Relaxed point defects in GaNZnO (Pmn21)

Each is one defect in a periodic cell, named by the atoms that it adds and removes. Nearby atoms may have rearranged, and its site needn't be the most stable one. Unless it was free, the lattice is the bulk crystal's, which may come from another functional.

Ga in place of one N atom (Ga17N15O16Zn16, charge +3, atomic moments summing to 0.7 μB), loosely relaxed in r2SCAN:
64
Lattice="-6.3939 5.5647 5.2076 -6.3939 5.5647 -5.2076 -6.3939 -5.5647 5.2076" pbc="T T T"
Zn -9.568 7.797 -2.583
Ga -8.183 4.935 -2.426
N -11.189 5.167 -0.684
O -9.617 2.241 -0.559
O -6.395 2.24 -0.583
O -3.173 2.242 -0.56
N -7.998 5.13 -0.573
O -9.612 7.82 -0.584
Ga -9.597 0.417 0.005
Ga -6.394 0.411 0.003
Ga -3.192 0.418 0.006
Zn -7.994 3.226 0.024
Zn -4.797 3.226 0.024
Zn -11.195 3.319 -0.014
Ga -12.789 5.982 0.003
Ga -9.632 6.009 0.014
Zn -11.219 8.86 0.006
Ga -12.789 0.642 1.478
N -9.641 0.387 1.935
N -6.395 0.402 1.917
N -3.148 0.387 1.936
N -12.789 5.953 1.917
N -9.602 5.978 1.916
O -8.007 3.236 2.028
O -4.784 3.236 2.027
O -14.402 3.332 2.03
O -11.177 3.332 2.03
O -14.401 8.806 2.041
O -11.177 8.806 2.041
Ga -8.101 5.033 2.527
Ga -7.976 -0.409 2.62
Ga -4.813 -0.41 2.621
Zn -9.616 2.233 2.625
Zn -6.395 2.23 2.638
Ga -14.391 5.201 2.612
Ga -11.187 5.201 2.612
Zn -12.789 7.78 2.62
Zn -9.546 7.787 2.64
Ga -10.999 -0.63 2.782
Zn -12.789 2.751 2.89
O -6.395 -3.166 4.403
N -7.994 -0.398 4.524
N -17.572 5.141 4.505
N -8.004 5.142 4.506
N -14.392 5.167 4.527
N -11.184 5.167 4.527
N -11.185 -0.435 4.634
O -9.572 2.255 4.624
O -6.396 2.252 4.641
O -12.789 2.245 4.745
Zn -7.988 -2.245 5.194
Ga -9.552 0.444 5.221
Zn -14.478 3.336 5.21
Zn -11.1 3.336 5.21
Zn -7.965 3.296 5.214
Ga -12.789 0.396 5.276
N -9.581 0.414 7.123
O -14.452 3.348 7.198
O -11.126 3.347 7.198
N -12.789 0.384 7.276
Zn -12.789 2.426 7.543
Ga -11.082 -0.532 7.733
Zn -9.637 2.222 7.848
Ga -12.788 0.543 9.425

Ga in place of one N atom (Ga17N15O16Zn16, charge +1, atomic moments summing to 0.7 μB), loosely relaxed in r2SCAN:
64
Lattice="-6.3939 5.5647 5.2076 -6.3939 5.5647 -5.2076 -6.3939 -5.5647 5.2076" pbc="T T T"
Zn -9.544 7.795 -2.618
Ga -8.079 4.905 -2.451
N -11.192 5.166 -0.686
O -6.395 2.241 -0.593
O -3.155 2.229 -0.551
N -8.021 5.093 -0.581
O -9.598 7.804 -0.609
O -9.636 2.229 -0.549
Ga -9.635 0.39 -0.002
Ga -6.394 0.415 0.006
Ga -3.154 0.391 -0.001
Zn -8.01 3.216 0.035
Zn -4.781 3.216 0.035
Zn -11.242 3.3 -0.017
Ga -9.619 5.992 0.007
Zn -11.203 8.861 -0.02
Ga -12.786 0.775 1.803
N -9.677 0.361 1.933
N -6.394 0.408 1.92
N -3.114 0.362 1.933
N -12.789 5.962 1.92
N -9.568 5.996 1.907
O -8.011 3.237 2.027
O -4.78 3.238 2.026
O -14.446 3.418 2.019
O -11.135 3.417 2.021
O -14.433 8.753 2.016
O -11.143 8.75 2.014
Ga -8.019 5.079 2.518
Ga -7.99 -0.414 2.616
Ga -4.799 -0.414 2.616
Zn -9.641 2.231 2.59
Zn -6.395 2.247 2.627
Ga -14.422 5.243 2.611
Ga -11.156 5.242 2.611
Zn -12.789 7.799 2.599
Zn -9.504 7.792 2.648
Ga -11.103 -0.664 2.756
Zn -12.792 2.81 2.883
O -6.396 -3.167 4.311
N -17.563 5.11 4.434
N -8.012 5.112 4.436
N -7.992 -0.398 4.521
N -14.395 5.181 4.53
N -11.182 5.182 4.53
N -11.161 -0.471 4.625
O -9.585 2.241 4.599
O -6.396 2.245 4.636
Ga -6.393 -5.034 4.731
O -12.789 2.287 4.784
Zn -7.943 -2.264 5.189
Ga -12.789 0.384 5.198
Ga -9.564 0.43 5.214
Ga -6.395 0.415 5.209
Zn -14.474 3.335 5.204
Zn -11.104 3.335 5.204
Zn -7.981 3.297 5.19
N -12.788 0.363 7.126
N -9.614 0.435 7.113
O -14.432 3.356 7.187
O -11.146 3.356 7.187
Zn -12.788 2.308 7.544
Ga -11.162 -0.485 7.724
Zn -9.678 2.23 7.857

Ga in place of one N atom (Ga17N15O16Zn16, charge +5, atomic moments summing to 0.6 μB), loosely relaxed in r2SCAN:
64
Lattice="-6.3939 5.5647 5.2076 -6.3939 5.5647 -5.2076 -6.3939 -5.5647 5.2076" pbc="T T T"
Zn -9.492 7.801 -2.679
Ga -8.156 5.078 -2.421
N -11.191 5.242 -0.656
O -9.625 2.235 -0.577
O -3.163 2.235 -0.577
N -7.968 5.087 -0.564
O -9.379 7.718 -0.647
O -6.394 2.234 -0.507
Zn -10.884 8.713 -0.333
Ga -9.598 0.414 0.031
Ga -6.394 0.396 0.04
Ga -3.188 0.413 0.031
Zn -11.174 3.379 -0.014
Zn -8.005 3.208 0.06
Zn -4.782 3.208 0.059
Ga -12.787 6.027 0.054
Ga -9.584 5.953 0.05
Ga -12.789 9.777 0.788
N -9.624 0.39 1.936
N -3.163 0.39 1.936
O -14.225 8.955 1.92
O -11.351 8.955 1.919
N -6.393 0.413 1.954
O -14.351 3.321 2
O -11.225 3.321 2
N -12.788 5.971 1.955
N -9.604 5.979 1.962
O -8.024 3.263 2.106
O -4.765 3.264 2.105
Zn -9.69 2.236 2.528
Ga -7.984 -0.378 2.645
Ga -4.803 -0.378 2.646
Zn -6.393 2.246 2.604
Ga -8.066 5.078 2.561
Ga -14.373 5.16 2.633
Ga -11.202 5.159 2.633
Zn -16.006 7.813 2.624
Zn -9.568 7.812 2.625
Ga -11.025 -0.486 2.785
Zn -12.788 2.537 2.783
Zn -12.788 7.719 2.758
O -6.394 -3.137 4.529
N -14.403 5.163 4.547
N -11.171 5.164 4.548
N -11.212 -0.477 4.643
N -7.989 -0.323 4.551
O -9.803 2.154 4.56
N -17.656 5.092 4.614
N -7.917 5.092 4.615
O -12.788 2.199 4.695
O -6.394 2.443 4.764
Zn -8.296 3.148 4.872
Zn -8.007 -2.186 5.194
Zn -14.348 3.346 5.239
Zn -11.227 3.346 5.239
Ga -12.787 0.395 5.307
Ga -9.597 0.389 5.258
N -9.577 0.415 7.169
O -14.463 3.362 7.236
O -11.112 3.362 7.236
N -12.787 0.437 7.328
Zn -12.787 2.477 7.631
Ga -11.115 -0.487 7.768
Ga -12.786 0.652 9.537

Ga in place of one N atom (Ga17N15O16Zn16, charge -1, atomic moments summing to 0.8 μB), loosely relaxed in r2SCAN:
64
Lattice="-6.3939 5.5647 5.2076 -6.3939 5.5647 -5.2076 -6.3939 -5.5647 5.2076" pbc="T T T"
Zn -9.503 7.784 -2.634
Ga -8.09 4.98 -2.524
N -11.208 5.152 -0.673
O -6.395 2.242 -0.589
N -8.044 5.078 -0.609
O -9.597 7.799 -0.612
O -9.646 2.226 -0.545
O -3.145 2.226 -0.545
Ga -9.637 0.384 0.005
Ga -6.395 0.415 0.009
Ga -3.153 0.384 0.005
Zn -8.019 3.225 0.026
Zn -4.771 3.226 0.025
Zn -11.277 3.272 0.009
Ga -12.789 5.985 0.016
Ga -9.616 5.981 -0.001
Zn -11.192 8.871 -0.01
N -9.561 0.356 1.924
N -6.394 0.409 1.921
N -3.227 0.356 1.925
Ga -12.788 0.766 1.911
N -12.788 6.013 1.931
N -9.563 6.018 1.899
O -8.016 3.226 2.02
O -4.774 3.226 2.019
O -14.47 3.476 2.017
O -11.109 3.476 2.018
O -14.468 8.753 2.015
O -11.109 8.753 2.014
Ga -8.013 5.08 2.5
Ga -7.964 -0.422 2.623
Ga -4.825 -0.422 2.624
Zn -9.682 2.22 2.573
Zn -6.395 2.252 2.618
Ga -14.421 5.266 2.606
Ga -11.156 5.266 2.607
Zn -12.788 7.868 2.594
Ga -11.091 -0.586 2.683
Zn -9.493 7.804 2.659
Zn -12.789 2.724 2.884
O -6.396 -3.232 4.316
N -17.549 5.097 4.401
N -8.028 5.098 4.403
N -7.976 -0.413 4.534
N -14.391 5.19 4.521
N -11.186 5.19 4.521
N -11.139 -0.486 4.598
O -9.587 2.236 4.595
O -6.395 2.25 4.636
Ga -6.394 -5.109 4.889
O -12.789 2.327 4.902
Ga -12.789 0.389 5.118
Zn -7.907 -2.292 5.217
Ga -9.567 0.417 5.205
Zn -14.472 3.344 5.208
Zn -11.107 3.343 5.209
Zn -7.991 3.306 5.199
N -12.788 0.321 7.063
N -9.62 0.453 7.105
O -14.412 3.346 7.203
O -11.166 3.346 7.203
Zn -12.789 2.242 7.542
Ga -11.17 -0.484 7.707
Zn -9.69 2.239 7.866

Ga in place of one Zn atom (Ga17N16O16Zn15, charge +1), loosely relaxed in r2SCAN:
64
Lattice="-6.3939 5.5647 5.2076 -6.3939 5.5647 -5.2076 -6.3939 -5.5647 5.2076" pbc="T T T"
Ga -8.007 5.145 -2.603
N -11.187 5.156 -0.688
N -7.992 5.161 -0.689
O -9.588 2.251 -0.589
O -6.394 2.251 -0.585
O -3.2 2.251 -0.589
O -9.584 7.817 -0.588
Ga -9.588 0.416 -0.008
Ga -6.393 0.418 0
Ga -3.198 0.416 -0.008
Zn -11.178 3.302 -0.05
Zn -7.989 3.304 -0.011
Zn -4.798 3.304 -0.011
Ga -9.592 5.98 -0.004
Zn -11.192 8.867 -0.016
N -9.591 0.408 1.913
N -6.393 0.408 1.918
N -3.195 0.409 1.913
N -12.787 0.485 1.936
N -12.787 5.969 1.912
N -9.599 5.959 1.918
O -14.305 3.261 2.04
O -11.269 3.261 2.041
O -8 3.318 2.018
O -4.786 3.318 2.019
O -14.375 8.892 2.015
O -11.2 8.892 2.015
Ga -11.173 -0.42 2.605
Ga -7.989 -0.416 2.596
Ga -4.797 -0.417 2.596
Ga -12.787 2.272 2.585
Zn -9.563 2.251 2.6
Zn -6.393 2.263 2.592
Zn -3.222 2.251 2.601
Ga -14.377 5.159 2.605
Ga -11.197 5.159 2.605
Ga -7.992 5.152 2.6
Zn -12.788 7.823 2.598
Zn -9.599 7.823 2.587
N -11.188 -0.403 4.519
N -7.993 -0.409 4.52
O -12.787 2.248 4.499
N -17.586 5.161 4.524
N -14.382 5.153 4.518
N -11.192 5.154 4.518
N -7.988 5.161 4.525
O -6.393 -3.309 4.629
O -9.597 2.252 4.619
O -6.394 2.251 4.619
Ga -6.393 -5.144 5.186
Zn -8.002 -2.262 5.156
Ga -12.787 0.398 5.2
Ga -9.588 0.415 5.203
Ga -6.393 0.417 5.196
Zn -14.4 3.312 5.205
Zn -11.173 3.312 5.204
Zn -7.988 3.303 5.192
N -12.787 0.416 7.115
N -9.581 0.394 7.125
O -14.386 3.308 7.216
O -11.189 3.308 7.216
Ga -11.188 -0.413 7.807
Zn -12.787 2.264 7.801
Zn -9.582 2.258 7.794

O in place of one N atom (Ga40N39O41Zn40, charge +1), relaxed in r2SCAN:
160
Lattice="12.7878 0 0 6.3939 5.5647 -10.4153 6.3939 11.1294 5.2076" pbc="T T T"
O 6.391 5.956 -8.505
N 9.578 5.984 -8.504
N 12.785 5.976 -8.499
N 15.992 5.987 -8.506
O 11.191 8.876 -8.398
O 14.384 8.877 -8.399
O 17.581 8.859 -8.404
O 20.779 8.858 -8.403
Ga 8.055 5.111 -7.793
Ga 17.513 5.112 -7.793
Ga 11.193 5.151 -7.813
Ga 14.379 5.151 -7.814
Zn 9.605 7.837 -7.812
Zn 12.789 7.83 -7.817
Zn 15.968 7.838 -7.81
Zn 19.18 7.914 -7.785
Ga 11.19 10.713 -7.813
Ga 14.385 10.714 -7.813
Ga 17.581 10.716 -7.813
Ga 20.781 10.716 -7.813
N 7.98 5.159 -5.903
N 11.185 5.156 -5.895
N 14.389 5.156 -5.896
N 17.594 5.159 -5.904
N 11.189 10.718 -5.894
N 14.388 10.719 -5.894
N 17.586 10.715 -5.895
N 20.779 10.714 -5.895
O 9.591 7.815 -5.791
O 12.791 7.813 -5.791
O 15.99 7.816 -5.79
O 19.185 7.805 -5.809
O 12.786 13.375 -5.789
O 15.988 13.377 -5.788
O 19.181 13.377 -5.789
O 22.373 13.375 -5.788
Zn 4.798 3.296 -5.206
Zn 7.992 3.296 -5.206
Zn 11.191 3.301 -5.21
Zn 14.387 3.301 -5.21
Ga 6.393 5.979 -5.196
Ga 9.594 5.983 -5.207
Ga 12.788 5.979 -5.208
Ga 15.981 5.984 -5.207
Zn 8.002 8.87 -5.203
Zn 11.197 8.868 -5.212
Zn 14.387 8.869 -5.212
Zn 17.583 8.871 -5.203
Ga 9.591 11.535 -5.208
Ga 12.789 11.534 -5.208
Ga 15.987 11.537 -5.208
Ga 19.184 11.541 -5.207
Zn 14.388 14.41 -5.232
Zn 17.588 14.43 -5.216
Zn 20.777 14.43 -5.217
Zn 23.972 14.41 -5.232
N 6.394 5.977 -3.289
N 9.589 5.972 -3.293
N 12.788 5.973 -3.291
N 15.986 5.972 -3.293
N 9.593 11.537 -3.289
N 12.788 11.531 -3.289
N 15.985 11.538 -3.289
N 19.183 11.541 -3.288
O 4.799 3.317 -3.189
O 7.992 3.317 -3.189
O 11.191 3.314 -3.18
O 14.386 3.313 -3.18
O 7.991 8.878 -3.183
O 11.189 8.874 -3.185
O 14.387 8.875 -3.185
O 17.584 8.879 -3.183
O 17.576 14.449 -3.186
O 20.785 14.449 -3.187
O 11.206 14.455 -3.194
O 14.363 14.454 -3.193
Zn 3.203 2.264 -2.62
Zn 6.397 2.26 -2.616
Zn 9.589 2.263 -2.621
Zn 12.787 2.271 -2.611
Ga 4.795 5.152 -2.603
Ga 7.994 5.152 -2.603
Ga 11.19 5.154 -2.607
Ga 14.386 5.153 -2.607
Zn 6.393 7.831 -2.6
Zn 9.591 7.826 -2.606
Zn 12.788 7.825 -2.606
Zn 15.985 7.826 -2.606
Ga 11.189 10.708 -2.603
Ga 14.389 10.709 -2.603
Ga 17.587 10.718 -2.601
Ga 20.78 10.717 -2.601
Zn 12.782 13.367 -2.598
Zn 15.986 13.386 -2.615
Zn 19.181 13.394 -2.613
Zn 22.373 13.385 -2.616
N 4.796 5.159 -0.687
N 7.99 5.159 -0.687
N 11.188 5.161 -0.688
N 14.386 5.16 -0.688
N 7.994 10.725 -0.679
N 11.192 10.72 -0.684
N 14.389 10.721 -0.684
N 17.588 10.726 -0.68
O 6.392 2.248 -0.587
O 3.2 2.251 -0.586
O 9.583 2.252 -0.588
O 6.398 7.817 -0.576
O 9.592 7.816 -0.579
O 12.791 7.814 -0.578
O 15.99 7.816 -0.579
O 9.595 13.387 -0.586
O 12.788 13.383 -0.581
O 15.982 13.387 -0.586
O 19.183 13.386 -0.581
O 12.785 2.244 -0.542
Ga 12.785 0.409 -0.083
Ga 3.207 0.421 -0.011
Ga 6.392 0.415 -0.005
Ga 9.577 0.423 -0.013
Zn 4.803 3.307 -0.012
Zn 7.982 3.307 -0.013
Zn 11.165 3.316 -0.023
Zn 14.405 3.315 -0.02
Ga 6.393 5.98 0.002
Ga 9.588 5.981 -0.001
Ga 12.788 5.979 -0.001
Ga 15.986 5.981 -0.002
Zn 7.999 8.871 -0.005
Zn 11.195 8.867 -0.006
Zn 14.392 8.867 -0.007
Zn 17.588 8.871 -0.006
Ga 9.596 11.545 -0.004
Ga 12.791 11.539 -0.002
Ga 15.987 11.545 -0.004
Ga 19.185 11.55 0.002
N 6.393 5.97 1.92
N 9.591 5.966 1.919
N 12.787 5.963 1.919
N 15.983 5.965 1.918
N 9.59 11.538 1.921
N 12.788 11.536 1.919
N 15.985 11.537 1.92
N 19.181 11.542 1.933
O 7.991 8.878 2.031
O 11.188 8.874 2.024
O 14.384 8.874 2.024
O 17.579 8.877 2.03
Zn 6.391 7.82 2.594
Zn 9.591 7.82 2.596
Zn 12.785 7.82 2.598
Zn 15.978 7.819 2.596
Ga 7.997 10.712 2.597
Ga 11.191 10.711 2.599
Ga 14.385 10.71 2.598
Ga 17.579 10.711 2.596
N 7.993 10.715 4.541
N 11.188 10.719 4.522
N 14.384 10.719 4.521
N 17.577 10.716 4.54

N in place of one O atom (Ga40N41O39Zn40, charge -1), relaxed in r2SCAN:
160
Lattice="12.7878 0 0 6.3939 5.5647 -10.4153 6.3939 11.1294 5.2076" pbc="T T T"
N 6.394 5.969 -8.523
N 9.588 5.973 -8.502
N 12.788 5.971 -8.5
N 15.988 5.972 -8.502
O 11.19 8.874 -8.395
O 14.383 8.875 -8.396
O 17.569 8.883 -8.436
O 20.792 8.883 -8.436
Ga 7.982 5.156 -7.808
Ga 11.185 5.154 -7.815
Ga 14.391 5.153 -7.815
Ga 17.594 5.156 -7.807
Zn 9.572 7.83 -7.812
Zn 12.788 7.825 -7.82
Zn 16 7.831 -7.814
Ga 11.189 10.711 -7.82
Ga 14.385 10.712 -7.82
Ga 17.58 10.699 -7.814
Ga 20.78 10.699 -7.814
Zn 19.18 7.821 -7.737
N 7.995 5.129 -5.893
N 17.578 5.128 -5.893
N 11.188 5.155 -5.897
N 14.384 5.153 -5.897
N 11.195 10.727 -5.899
N 14.384 10.727 -5.899
N 17.57 10.734 -5.896
N 20.796 10.735 -5.896
O 9.623 7.818 -5.794
O 12.79 7.816 -5.794
O 15.951 7.814 -5.797
N 19.179 7.828 -5.793
O 12.789 13.386 -5.799
O 15.981 13.39 -5.793
O 19.183 13.381 -5.788
O 22.386 13.389 -5.793
Zn 7.932 8.838 -5.251
Zn 4.799 3.298 -5.213
Zn 7.99 3.299 -5.213
Zn 11.186 3.304 -5.224
Zn 14.39 3.302 -5.223
Ga 6.392 6.039 -5.228
Ga 9.577 5.983 -5.221
Ga 12.787 5.978 -5.217
Ga 15.995 5.981 -5.22
Zn 17.639 8.838 -5.247
Zn 11.192 8.872 -5.221
Zn 14.389 8.873 -5.222
Ga 9.594 11.545 -5.214
Ga 12.79 11.549 -5.216
Ga 15.986 11.546 -5.214
Ga 19.183 11.527 -5.219
Zn 14.386 14.437 -5.214
Zn 17.586 14.431 -5.216
Zn 20.783 14.43 -5.216
Zn 23.983 14.436 -5.213
N 6.392 5.941 -3.28
N 9.588 5.967 -3.295
N 12.786 5.971 -3.297
N 15.984 5.967 -3.295
N 9.596 11.543 -3.291
N 12.789 11.541 -3.294
N 15.982 11.544 -3.292
N 19.182 11.536 -3.294
O 4.792 3.298 -3.184
O 7.997 3.298 -3.184
O 11.191 3.31 -3.195
O 14.387 3.31 -3.194
O 8.009 8.885 -3.163
O 11.195 8.877 -3.187
O 14.381 8.878 -3.188
O 17.564 8.886 -3.163
O 11.191 14.442 -3.192
O 14.386 14.442 -3.193
O 17.584 14.444 -3.189
O 20.781 14.443 -3.189
Zn 6.393 7.82 -2.671
Zn 3.196 2.255 -2.62
Zn 6.395 2.259 -2.616
Zn 9.596 2.256 -2.621
Zn 12.79 2.257 -2.628
Ga 4.796 5.142 -2.61
Ga 7.989 5.142 -2.611
Ga 11.186 5.151 -2.616
Ga 14.387 5.15 -2.615
Zn 9.586 7.822 -2.621
Zn 12.788 7.821 -2.612
Zn 15.987 7.821 -2.62
Ga 11.192 10.714 -2.612
Ga 14.388 10.714 -2.612
Ga 17.582 10.711 -2.614
Ga 20.784 10.71 -2.614
Zn 12.788 13.396 -2.615
Zn 15.982 13.396 -2.615
Zn 19.183 13.388 -2.623
Zn 22.383 13.396 -2.616
N 4.791 5.146 -0.685
N 7.994 5.146 -0.686
N 11.188 5.155 -0.697
N 14.383 5.155 -0.696
N 7.995 10.721 -0.689
N 11.192 10.716 -0.69
N 14.39 10.716 -0.69
N 17.587 10.721 -0.689
O 3.196 2.246 -0.595
O 6.392 2.248 -0.585
O 9.588 2.244 -0.596
O 12.785 2.245 -0.609
O 6.395 7.807 -0.601
O 9.597 7.811 -0.584
O 12.791 7.813 -0.582
O 15.983 7.809 -0.583
O 9.589 13.372 -0.586
O 12.789 13.368 -0.585
O 15.987 13.372 -0.586
O 19.182 13.381 -0.59
Ga 3.197 0.413 -0.004
Ga 6.395 0.413 -0.004
Ga 9.593 0.412 -0.004
Ga 12.789 0.413 -0.011
Zn 4.79 3.295 -0.003
Zn 7.995 3.296 -0.004
Zn 11.191 3.298 -0.023
Zn 14.378 3.298 -0.022
Ga 6.393 5.975 -0.015
Ga 9.59 5.972 -0.005
Ga 12.786 5.971 -0.003
Ga 15.982 5.971 -0.004
Zn 7.99 8.86 -0.029
Zn 11.192 8.865 -0.012
Zn 14.392 8.864 -0.011
Zn 17.591 8.86 -0.028
Ga 9.593 11.539 -0.009
Ga 12.792 11.538 -0.007
Ga 15.99 11.54 -0.009
Ga 19.185 11.544 -0.013
N 6.392 5.97 1.91
N 9.589 5.971 1.914
N 12.786 5.965 1.916
N 15.984 5.97 1.915
N 9.592 11.53 1.911
N 12.789 11.532 1.915
N 15.986 11.531 1.911
N 19.183 11.533 1.907
O 7.991 8.874 2.009
O 11.189 8.873 2.02
O 14.383 8.873 2.021
O 17.581 8.874 2.009
Zn 6.392 7.822 2.586
Zn 9.588 7.819 2.595
Zn 12.785 7.813 2.601
Zn 15.983 7.819 2.595
Ga 7.993 10.71 2.592
Ga 11.191 10.71 2.599
Ga 14.389 10.71 2.599
Ga 17.585 10.71 2.593
N 7.996 10.72 4.51
N 11.191 10.72 4.518
N 14.386 10.719 4.518
N 17.581 10.719 4.51
